Tetragonal ScV2Al4 from first principles

ScV2Al4 was modelled from ScW2Al4 (I4/mmm; itself a constructed crystal) by replacing W by V.

Structure relaxed by r2SCAN in our DFT code. Relaxed separately: the hybrid HSE06 (our DFT code) and PBEsol (our DFT code).

Computing times, on virtual CPUs of a shared AMD EPYC server
Method | k-points | One run
r2SCAN (our DFT code) | 8×8×8 | 30 s on 1 CPU
PBEsol (our DFT code) | 8×8×8 | 20 s on 1 CPU
MS2 (VASP) | 8×8×8 | not given
HSE06 (our DFT code) | 7×7×7 | 26 s on 4 CPUs
PBEsol+DMFT (w2dynamics) | 8×8×8 | not given
One run is the wall time to compute the 7-atom cell from scratch, at fixed geometry with those k-points, plus any analysis of its bands, orbitals and charges, which differs between methods. DMFT's k-points and times are for primitive cells, which can have fewer atoms, and one run covers its bands and all the iterations of its loop.

The resistivity is only the part that phonons cause in a perfect, ordered crystal, by the Boltzmann equation with harmonic phonons and no thermal expansion. In tests, half of 74 compounds measured 1.1 to 2 times r2SCAN's value, or 1.2 to 2.1 times PBEsol's, in part from their defects. A quarter measured more, carbides often several times as much, and a few about a third less than was computed. The mean over directions is the inverse of the mean conductivity, and is near a polycrystal's value. HSE06 tends to make a metal's bands too wide and its moments too large, so a GGA is often nearer to measurement.

The crystal is tetragonal (I4/mmm). Its primitive cell in fractional coordinates:
a, b, c = 5.314, 5.314, 5.314 Å; α, β, γ = 103.43°, 103.43°, 122.38°
Al 0.3018 0.3018 0.6035
Al 0.6982 0.6982 0.3965
Al 0.3018 0.6982 0
Al 0.6982 0.3018 0
Sc 0 0 0
V 0.75 0.25 0.5
V 0.25 0.75 0.5

At 0 K, r2SCAN finds no imaginary vibration in a supercell of 56 atoms.

Property | Method and value
Formation energy (eV/atom) | r2SCAN gives −0.416, HSE06 gives −0.435, PBEsol gives −0.360
Volume per atom (Å³) | r2SCAN gives 15.86, HSE06 gives 15.76, PBEsol gives 15.67
Resistivity from phonons at 300 K (mean over directions), in μΩ cm | r2SCAN gives 20.9, PBEsol gives 23.2
Bulk modulus (GPa) | PBEsol gives 124

It has no band gap in r2SCAN, and the states at the Fermi level are mainly V d. It has none in HSE06 either. Dynamical mean-field theory (PBEsol+DMFT in w2dynamics; U = 4.9 eV and J = 0.64 eV on V d) describes the paramagnet at 600 K. Such results depend on U and J. The paramagnet is a Fermi liquid. It has a mass enhancement of 1.3 and no large unscreened d moment.